Relaxed surfaces of HfC5W4 (P63/mmc)

Miller indices refer to the conventional cell with roughly a = 3.0 Å, c = 27.7 Å. A slab's termination, or an adsorbate's site, needn't be the most stable one. Unless it was free, the lattice is the bulk crystal's, which may come from another functional.

A (10-10) slab (40 C, 8 Hf and 32 W atoms), relaxed in r2SCAN:
80
Lattice="2.9894 0 0 0 27.7028 0 0 0 26.2184" pbc="T T F"
W 1.495 16.616 7.633
W 1.495 24.939 7.633
W 1.495 19.382 7.707
W 1.495 22.172 7.707
C 0 15.266 8.128
C 0 26.289 8.128
C 0 18.007 8.436
C 0 23.547 8.436
C 0 20.777 8.459
Hf 1.495 0.003 9.047
Hf 1.495 13.848 9.047
C 0 1.405 9.928
C 0 12.446 9.928
W 0 16.53 10.05
W 0 19.361 10.146
W 0 22.193 10.146
W 0 25.024 10.05
C 0 4.096 10.42
C 0 9.755 10.42
C 0 6.926 10.453
C 1.495 15.218 10.831
C 1.495 26.336 10.831
W 1.495 2.686 10.926
W 1.495 11.166 10.926
W 1.495 5.508 11.042
W 1.495 8.344 11.042
C 1.495 17.944 10.958
C 1.495 20.777 10.978
C 1.495 23.61 10.958
Hf 0 0.016 11.76
Hf 0 13.835 11.76
W 1.495 19.348 12.648
W 1.495 22.206 12.648
C 1.495 1.388 12.667
C 1.495 4.094 12.744
C 1.495 9.758 12.744
C 1.495 12.464 12.667
W 1.495 16.51 12.652
W 1.495 25.044 12.652
C 1.495 6.926 12.754
C 0 17.945 13.475
C 0 20.777 13.465
C 0 23.609 13.475
W 0 2.659 13.566
W 0 5.497 13.57
W 0 8.355 13.57
W 0 11.192 13.566
C 0 15.239 13.552
C 0 26.315 13.552
Hf 1.495 13.868 14.458
Hf 1.495 27.686 14.458
C 0 6.926 15.241
W 0 19.359 15.177
W 0 22.195 15.177
C 0 4.093 15.26
C 0 9.758 15.26
W 0 16.537 15.293
W 0 25.017 15.293
C 0 1.366 15.387
C 0 12.485 15.387
C 1.495 17.947 15.798
C 1.495 20.777 15.765
C 1.495 23.607 15.798
W 1.495 5.51 16.073
W 1.495 8.342 16.073
W 1.495 2.679 16.168
W 1.495 11.173 16.168
C 1.495 15.256 16.29
C 1.495 26.298 16.29
Hf 0 13.855 17.171
Hf 0 27.7 17.171
C 1.495 4.156 17.783
C 1.495 6.926 17.759
C 1.495 9.695 17.783
C 1.495 1.414 18.09
C 1.495 12.437 18.09
W 0 5.531 18.511
W 0 8.321 18.511
W 0 2.764 18.586
W 0 11.087 18.586

A (10-11) slab (40 C, 8 Hf and 32 W atoms), relaxed in r2SCAN with the first 33 atoms held:
80
Lattice="2.9894 0 0 1.4947 27.8235 0 0 0 26.4803" pbc="T T F"
W 2.989 10.458 11.247
W 1.495 18.722 11.153
W 1.495 21.528 11.415
C 2.989 14.566 11.631
W 1.495 24.33 11.677
C 2.989 17.264 11.883
C 2.989 0.614 12.061
C 2.989 20.045 12.143
C 2.989 3.312 12.313
Hf 1.495 13.069 12.358
C 2.989 22.825 12.403
C 2.989 6.093 12.573
C 2.989 25.523 12.655
C 2.989 8.873 12.833
W 1.495 1.807 13.039
C 2.989 11.571 13.085
W 1.495 4.609 13.301
W 2.989 15.679 13.469
W 1.495 7.416 13.563
Hf 1.495 26.86 13.647
W 2.989 18.481 13.731
W 1.495 10.218 13.825
W 2.989 21.287 13.993
C 1.495 14.325 14.209
W 2.989 24.089 14.255
C 1.495 17.024 14.461
C 1.495 0.373 14.639
C 1.495 19.804 14.721
C 1.495 3.072 14.891
Hf 2.989 12.828 14.936
C 1.495 22.584 14.981
C 1.495 5.852 15.151
C 1.495 25.282 15.233
C 2.989 25.733 7.536
Hf 1.495 27.251 8.305
W 2.989 16.19 8.481
W 2.989 18.963 8.717
C 1.495 14.808 8.876
W 2.989 21.723 9.021
W 2.989 24.668 9.093
C 1.495 0.791 9.269
C 1.495 17.515 9.362
C 1.495 20.272 9.631
Hf 2.989 13.338 9.683
C 1.495 23.069 9.717
C 1.495 3.458 10.008
C 1.495 25.81 10.037
C 1.495 6.289 10.295
W 2.989 2.015 10.389
C 1.495 11.852 10.398
C 1.495 9.12 10.562
W 2.989 4.828 10.757
W 1.495 15.916 10.892
W 2.989 7.649 11.023
Hf 2.989 27.132 11.015
C 1.495 8.661 15.381
W 2.989 1.562 15.607
W 2.989 4.379 15.82
C 1.495 11.365 15.751
W 2.989 7.187 16.074
W 1.495 15.399 16.084
W 1.495 18.202 16.267
W 2.989 9.991 16.415
Hf 2.989 26.616 16.404
W 1.495 20.982 16.532
W 1.495 23.744 16.743
C 2.989 16.765 16.75
C 2.989 14.036 16.918
C 2.989 19.6 17.002
C 2.989 22.489 17.261
C 2.989 0.119 17.382
C 2.989 2.866 17.38
C 2.989 5.623 17.638
Hf 1.495 12.557 17.649
C 2.989 8.378 17.892
W 1.495 1.402 18.027
W 1.495 4.16 18.248
C 2.989 11.073 18.441
W 1.495 6.948 18.502
W 1.495 9.688 18.822

A (10-12) slab (50 C, 10 Hf and 40 W atoms), relaxed in r2SCAN:
100
Lattice="2.9894 0 0 0 28.1825 0 0 0 27.5793" pbc="T T F"
C 1.495 25.695 7.576
W 1.495 16.18 7.664
C 0 14.754 7.867
C 0 3.29 8.086
W 1.495 18.899 8.219
W 1.495 1.979 8.425
Hf 0 27.128 8.388
Hf 1.495 13.188 8.499
C 0 6.108 8.664
C 0 17.404 8.699
W 1.495 21.596 8.772
W 1.495 4.688 8.981
W 1.495 24.512 9.049
C 0 8.891 9.132
C 0 11.64 9.111
C 0 20.1 9.262
W 1.495 7.419 9.515
C 1.495 0.241 9.616
C 0 22.872 9.577
W 1.495 10.202 9.867
W 0 15.643 10.002
C 0 25.574 10.065
C 1.495 2.894 10.351
C 1.495 14.204 10.51
W 0 18.407 10.633
W 0 1.333 10.859
C 1.495 5.672 10.922
W 0 21.198 11.144
Hf 1.495 26.805 11.143
Hf 0 12.669 11.154
C 1.495 16.864 11.168
C 1.495 8.45 11.427
W 0 4.132 11.46
W 0 23.974 11.614
C 1.495 19.641 11.726
C 1.495 11.143 11.796
W 0 6.93 11.998
C 1.495 22.42 12.213
C 0 27.971 12.322
W 0 9.719 12.468
W 1.495 15.137 12.547
C 1.495 25.069 12.665
C 0 2.44 12.849
W 1.495 17.919 13.104
C 0 13.726 13.162
W 1.495 0.884 13.423
C 0 5.213 13.386
W 1.495 20.718 13.643
C 0 16.378 13.661
Hf 1.495 12.189 13.79
Hf 0 26.28 13.79
W 1.495 3.659 13.936
C 0 7.999 13.919
C 0 19.165 14.193
W 1.495 23.493 14.157
C 0 10.651 14.417
W 1.495 6.459 14.475
C 0 21.937 14.731
C 1.495 27.491 14.915
W 1.495 9.24 15.032
W 0 14.659 15.111
C 0 24.589 15.257
C 1.495 1.957 15.366
W 0 17.447 15.582
C 1.495 13.235 15.784
C 1.495 4.736 15.854
W 0 0.404 15.965
W 0 20.246 16.119
C 1.495 15.928 16.152
W 0 3.18 16.436
C 1.495 7.513 16.411
Hf 0 11.709 16.425
Hf 1.495 25.755 16.437
C 1.495 18.706 16.657
W 0 23.045 16.72
W 0 5.971 16.946
C 1.495 10.173 17.069
C 1.495 21.484 17.228
C 0 26.986 17.514
W 0 8.735 17.578
W 1.495 14.175 17.712
C 0 1.506 18.002
C 1.495 24.137 17.964
W 1.495 16.958 18.064
C 0 4.277 18.317
C 0 15.486 18.447
C 0 12.738 18.469
W 1.495 28.048 18.53
W 1.495 19.69 18.599
W 1.495 2.782 18.807
C 0 6.974 18.88
C 0 18.27 18.916
Hf 1.495 11.19 19.08
W 1.495 22.398 19.155
Hf 0 25.432 19.191
W 1.495 5.478 19.36
C 0 21.088 19.493
C 0 9.624 19.713
W 1.495 8.197 19.915
C 1.495 26.865 20.004

A (0001) slab (20 C, 4 Hf and 16 W atoms), relaxed in r2SCAN:
40
Lattice="2.9894 0 0 0 5.1777 0 0 0 42.7028" pbc="T T F"
Hf 0 5.139 7.732
C 1.495 0.895 8.899
C 0 3.467 8.941
W 0 1.76 10.16
W 1.495 4.291 10.216
C 1.495 0.864 11.629
C 0 3.439 11.647
W 0 1.721 13.004
W 1.495 4.315 13.02
C 1.495 0.862 14.425
C 0 3.451 14.428
W 0 1.725 15.833
W 1.495 4.314 15.835
C 1.495 0.863 17.218
C 0 3.451 17.22
W 0 1.726 18.649
W 1.495 4.315 18.65
C 1.495 0.863 19.928
C 0 3.452 19.929
Hf 0 0 21.351
Hf 1.495 2.589 21.351
C 0 1.726 22.775
C 1.495 4.315 22.774
W 1.495 0.863 24.054
W 0 3.452 24.053
C 0 1.726 25.485
C 1.495 4.315 25.483
W 1.495 0.863 26.87
W 0 3.452 26.868
C 0 1.727 28.278
C 1.495 4.316 28.275
W 1.495 0.868 29.699
W 0 3.452 29.683
C 0 1.725 31.073
C 1.495 4.328 31.056
W 1.495 0.829 32.543
W 0 3.476 32.487
C 0 1.694 33.804
C 1.495 4.299 33.761
Hf 1.495 2.628 34.971

A (20-21) slab (80 C, 16 Hf and 64 W atoms), relaxed in r2SCAN with the first 69 atoms held:
160
Lattice="2.9894 0 0 1.4947 55.4661 0 0 0 27.2469" pbc="T T F"
C 1.495 26.049 11.402
W 2.989 46.858 11.51
W 1.495 30.171 11.595
W 2.989 49.674 11.642
Hf 2.989 13.595 11.684
W 1.495 32.982 11.726
W 2.989 52.485 11.773
W 1.495 35.797 11.857
C 1.495 1.14 11.966
W 1.495 38.608 11.989
C 1.495 3.847 12.092
C 1.495 6.636 12.223
C 1.495 42.729 12.181
Hf 2.989 27.431 12.33
C 1.495 45.436 12.308
C 1.495 9.426 12.353
C 1.495 48.226 12.438
C 1.495 12.133 12.48
C 1.495 51.015 12.569
W 1.495 16.254 12.672
C 1.495 53.722 12.695
W 1.495 19.065 12.803
W 2.989 2.377 12.888
W 1.495 21.88 12.935
W 2.989 5.188 13.019
Hf 2.989 41.267 12.977
W 1.495 24.691 13.066
W 2.989 8.004 13.15
W 2.989 10.815 13.282
C 1.495 28.812 13.259
C 1.495 31.52 13.385
C 2.989 14.936 13.474
C 1.495 34.309 13.516
C 2.989 17.643 13.601
C 1.495 37.098 13.646
Hf 2.989 55.104 13.623
C 2.989 20.432 13.731
C 1.495 39.805 13.773
C 2.989 23.222 13.862
C 2.989 25.929 13.988
W 1.495 43.926 13.965
W 1.495 46.737 14.096
W 2.989 30.05 14.181
W 1.495 49.553 14.228
Hf 1.495 13.474 14.27
W 2.989 32.861 14.312
W 2.989 35.676 14.443
W 1.495 52.364 14.359
C 2.989 1.019 14.552
W 2.989 38.487 14.575
C 2.989 3.726 14.678
C 2.989 6.515 14.809
C 2.989 42.608 14.767
C 2.989 9.305 14.939
Hf 1.495 27.31 14.916
C 2.989 45.316 14.894
C 2.989 48.105 15.024
C 2.989 12.012 15.066
C 2.989 50.894 15.155
W 2.989 16.133 15.258
C 2.989 53.601 15.281
W 2.989 18.944 15.389
W 1.495 2.256 15.474
W 2.989 21.759 15.521
W 1.495 5.067 15.605
Hf 1.495 41.146 15.563
W 1.495 7.883 15.737
W 2.989 24.571 15.652
C 2.989 28.692 15.845
C 1.495 53.694 7.571
W 1.495 16.556 7.663
W 1.495 19.314 7.861
W 1.495 22.096 7.999
C 2.989 15.189 8.1
W 1.495 24.864 8.067
Hf 2.989 55.245 8.269
C 2.989 17.909 8.529
C 2.989 26.176 8.649
C 2.989 20.668 8.68
C 2.989 23.433 8.795
Hf 1.495 13.736 8.961
W 1.495 44.205 8.96
W 1.495 46.986 9.066
C 2.989 1.187 9.17
W 1.495 49.758 9.24
W 1.495 52.703 9.177
C 2.989 42.844 9.417
Hf 1.495 27.53 9.646
C 2.989 3.887 9.784
C 2.989 12.295 9.754
C 2.989 45.57 9.777
C 2.989 6.732 9.941
C 2.989 48.337 9.917
C 2.989 51.134 9.877
C 2.989 9.575 10.058
W 2.989 16.362 10.076
C 2.989 53.887 10.066
W 1.495 2.463 10.231
W 2.989 19.178 10.3
Hf 1.495 41.412 10.292
W 2.989 21.994 10.434
W 1.495 5.292 10.47
W 2.989 24.815 10.494
W 1.495 8.128 10.602
C 2.989 28.905 10.558
W 1.495 10.959 10.654
C 1.495 15.018 10.803
C 1.495 17.737 11.048
Hf 1.495 55.253 10.982
C 2.989 31.585 11.09
C 2.989 39.961 11.075
C 1.495 20.547 11.198
C 2.989 34.417 11.193
C 1.495 23.355 11.315
C 2.989 37.246 11.353
W 2.989 44.043 11.381
W 1.495 10.7 15.869
C 1.495 17.495 15.894
C 2.989 31.385 15.932
C 2.989 34.194 16.049
C 1.495 20.324 16.054
C 1.495 14.78 16.171
C 1.495 23.155 16.157
C 2.989 37.004 16.199
C 2.989 39.723 16.445
Hf 1.495 54.986 16.388
W 2.989 43.768 16.591
W 2.989 46.577 16.643
C 1.495 25.835 16.689
W 1.495 29.926 16.753
W 1.495 32.747 16.813
W 2.989 49.366 16.778
W 1.495 35.563 16.947
W 2.989 52.134 16.861
Hf 2.989 13.327 16.953
C 1.495 3.624 17.207
W 1.495 38.379 17.171
C 1.495 45.163 17.192
C 1.495 0.885 17.308
C 1.495 48.006 17.312
C 1.495 6.398 17.358
C 1.495 50.904 17.437
C 1.495 9.179 17.466
C 1.495 42.444 17.487
Hf 2.989 27.211 17.601
C 1.495 11.894 17.825
W 2.989 2.19 17.906
W 2.989 4.958 18.026
W 2.989 7.774 18.154
W 2.989 10.54 18.304
Hf 2.989 40.998 18.286
C 1.495 31.307 18.452
C 1.495 28.565 18.597
C 1.495 34.073 18.566
C 1.495 36.831 18.718
C 1.495 39.552 19.147
W 2.989 29.877 19.181
W 2.989 32.645 19.246
W 2.989 35.427 19.387
W 2.989 38.183 19.583

A (10-13) slab (50 C, 10 Hf and 40 W atoms), relaxed in r2SCAN with the first 41 atoms held:
100
Lattice="2.9894 0 0 1.4947 28.7709 0 0 0 28.5688" pbc="T T F"
W 2.989 8.872 11.858
C 1.495 18.841 11.964
W 1.495 0.039 12.07
Hf 1.495 25.976 12.171
W 2.989 23.141 12.273
C 2.989 4.339 12.379
W 1.495 14.308 12.485
C 1.495 21.53 12.718
W 1.495 2.749 12.83
C 2.989 12.844 12.971
C 2.989 7.028 13.133
W 1.495 17.018 13.245
Hf 1.495 11.241 13.418
C 1.495 24.139 13.449
C 2.989 27.113 13.387
W 1.495 5.463 13.591
C 2.989 15.454 13.703
C 2.989 9.637 13.865
W 1.495 19.732 14.006
C 1.495 0.952 14.118
W 1.495 8.173 14.35
C 2.989 18.142 14.457
W 1.495 28.112 14.563
Hf 2.989 25.277 14.664
W 1.495 22.442 14.766
C 1.495 3.64 14.872
W 2.989 13.61 14.978
C 2.989 20.831 15.21
W 2.989 2.05 15.322
C 1.495 12.145 15.464
C 1.495 6.329 15.626
W 2.989 16.319 15.738
Hf 2.989 10.542 15.911
C 2.989 23.44 15.942
C 1.495 26.414 15.879
W 2.989 4.764 16.083
C 1.495 14.755 16.195
C 1.495 8.938 16.357
W 2.989 19.033 16.499
C 2.989 0.253 16.611
W 2.989 7.474 16.843
C 2.989 14.264 7.739
W 1.495 15.698 7.669
Hf 1.495 12.678 8.271
W 1.495 18.39 8.436
C 1.495 25.272 8.465
C 2.989 10.953 8.757
C 2.989 16.865 8.788
W 1.495 21.042 9.215
C 1.495 2.167 9.43
Hf 2.989 26.613 9.44
W 1.495 9.697 9.482
C 2.989 19.507 9.568
W 2.989 0.816 9.678
W 1.495 23.938 9.801
W 2.989 15.003 9.956
C 2.989 22.244 10.142
C 1.495 4.973 10.224
W 2.989 3.474 10.407
C 1.495 13.543 10.355
C 1.495 7.814 10.632
W 2.989 17.7 10.802
C 1.495 27.781 10.775
Hf 2.989 12.005 10.877
C 2.989 24.89 10.93
W 2.989 6.176 11.096
C 1.495 16.121 11.225
C 1.495 10.402 11.353
W 2.989 20.432 11.542
C 2.989 1.619 11.652
C 1.495 17.467 16.906
W 2.989 27.403 17.039
Hf 1.495 24.52 17.239
C 2.989 2.933 17.309
W 2.989 21.788 17.286
W 1.495 12.864 17.505
C 1.495 20.189 17.683
W 1.495 1.347 17.778
C 2.989 5.661 18.046
C 2.989 11.358 18.082
W 1.495 15.6 18.167
C 2.989 14.086 18.398
C 2.989 25.669 18.424
W 1.495 4.066 18.465
Hf 1.495 9.77 18.49
C 1.495 22.782 18.618
W 1.495 18.291 18.919
C 2.989 8.158 19.034
C 2.989 16.843 19.123
C 2.989 28.346 19.205
W 1.495 6.721 19.274
W 1.495 26.642 19.534
C 1.495 2.305 19.733
W 1.495 20.957 19.669
C 2.989 19.622 19.911
Hf 2.989 23.982 19.96
W 2.989 0.804 20.132
C 1.495 4.948 20.437
W 2.989 3.554 20.787
C 1.495 25.332 20.89

A (20-23) slab (80 C, 16 Hf and 64 W atoms), relaxed in r2SCAN with the first 69 atoms held:
160
Lattice="2.9894 0 0 1.4947 55.9473 0 0 0 27.0005" pbc="T T F"
C 2.989 53.22 11.346
W 1.495 35.09 11.418
C 2.989 16.852 11.476
W 1.495 23.92 11.595
C 2.989 5.661 11.65
W 2.989 43.349 11.705
Hf 1.495 12.639 11.757
W 1.495 37.877 11.809
W 1.495 1.358 11.918
C 2.989 19.618 11.864
C 2.989 8.426 12.038
W 2.989 46.136 12.095
C 1.495 28.006 12.168
W 1.495 4.145 12.309
C 2.989 22.383 12.251
C 2.989 11.11 12.414
C 1.495 41.962 12.382
Hf 1.495 54.51 12.398
C 1.495 30.689 12.544
W 2.989 48.927 12.487
C 2.989 25.067 12.628
W 1.495 6.937 12.7
C 1.495 44.646 12.758
C 1.495 33.455 12.932
W 2.989 51.714 12.877
W 2.989 15.195 12.987
Hf 2.989 40.433 13.039
W 1.495 9.724 13.091
C 1.495 47.412 13.146
W 2.989 29.152 13.2
C 1.495 36.22 13.32
W 2.989 17.982 13.377
C 1.495 50.177 13.533
C 2.989 55.8 13.45
W 2.989 31.939 13.591
C 1.495 13.809 13.664
Hf 1.495 26.356 13.68
C 1.495 38.904 13.696
C 1.495 2.536 13.826
W 2.989 20.774 13.769
C 1.495 52.861 13.909
C 1.495 16.493 14.04
W 2.989 34.73 13.982
C 1.495 5.301 14.214
W 2.989 23.561 14.159
Hf 2.989 12.28 14.321
W 1.495 42.989 14.269
C 1.495 19.258 14.428
W 2.989 37.517 14.373
W 2.989 0.999 14.482
C 1.495 8.067 14.602
C 2.989 27.646 14.732
W 1.495 45.776 14.659
C 1.495 22.024 14.815
W 2.989 3.786 14.873
C 2.989 41.603 14.946
C 1.495 10.75 14.978
Hf 2.989 54.15 14.962
C 2.989 30.33 15.108
W 1.495 48.568 15.05
C 1.495 24.707 15.191
W 2.989 6.577 15.264
C 2.989 44.287 15.322
W 1.495 51.355 15.441
C 2.989 33.095 15.496
W 1.495 14.836 15.55
Hf 1.495 40.074 15.603
W 2.989 9.364 15.655
C 2.989 47.052 15.709
C 2.989 25.511 7.524
W 2.989 15.965 8.03
C 1.495 14.557 8.33
W 2.989 18.71 8.423
Hf 1.495 26.993 8.362
W 2.989 21.438 8.848
C 1.495 53.31 8.829
C 1.495 3.095 9.005
C 1.495 17.24 8.991
W 2.989 24.377 9.032
Hf 2.989 13.04 9.057
W 1.495 43.729 9.31
W 2.989 1.811 9.443
C 1.495 5.966 9.386
C 1.495 19.963 9.4
C 2.989 28.311 9.388
C 1.495 22.753 9.592
C 2.989 42.33 9.639
Hf 2.989 54.759 9.617
C 1.495 11.527 9.72
W 1.495 46.489 9.672
W 2.989 4.561 9.794
C 1.495 8.79 9.762
C 1.495 25.475 10.026
W 1.495 49.227 10.1
W 2.989 7.329 10.181
C 2.989 45.013 10.249
C 2.989 30.942 10.251
W 1.495 52.156 10.324
W 1.495 15.555 10.407
Hf 1.495 40.826 10.379
W 2.989 10.124 10.489
W 1.495 29.483 10.564
C 2.989 33.757 10.648
C 2.989 47.752 10.646
C 2.989 0.16 10.774
W 1.495 18.343 10.868
C 2.989 50.532 10.872
C 2.989 14.148 11.01
C 2.989 36.577 11.047
C 2.989 39.308 11.026
Hf 2.989 26.751 11.064
W 1.495 32.277 11.059
W 1.495 21.141 11.236
C 2.989 2.868 11.296
W 1.495 28.789 15.754
W 1.495 17.603 15.898
C 2.989 35.891 15.855
C 1.495 55.389 16.047
W 1.495 31.594 16.097
C 2.989 49.844 16.063
C 2.989 13.409 16.329
C 2.989 16.145 16.303
W 1.495 20.36 16.292
C 2.989 38.576 16.35
Hf 2.989 25.987 16.422
C 2.989 2.167 16.488
W 1.495 34.387 16.479
W 1.495 23.105 16.629
C 2.989 52.547 16.586
C 2.989 4.957 16.713
C 2.989 18.959 16.7
W 1.495 37.172 16.95
W 2.989 42.591 16.869
W 1.495 0.534 17.042
Hf 1.495 11.884 16.981
C 2.989 7.698 17.112
C 2.989 21.828 17.09
W 2.989 45.383 17.179
W 1.495 3.477 17.256
C 1.495 27.265 17.461
C 1.495 30.01 17.585
C 1.495 41.19 17.639
C 1.495 43.923 17.597
W 2.989 48.149 17.565
W 1.495 6.219 17.687
C 2.989 10.383 17.719
Hf 1.495 53.878 17.756
W 2.989 50.896 17.918
W 1.495 8.982 18.049
C 1.495 32.752 17.971
C 1.495 46.746 17.974
W 2.989 28.518 18.165
Hf 2.989 39.679 18.301
C 1.495 35.492 18.351
C 1.495 49.613 18.355
W 2.989 31.262 18.512
C 2.989 55.337 18.542
W 2.989 34.036 18.894
C 1.495 38.16 19.024
W 2.989 36.759 19.339
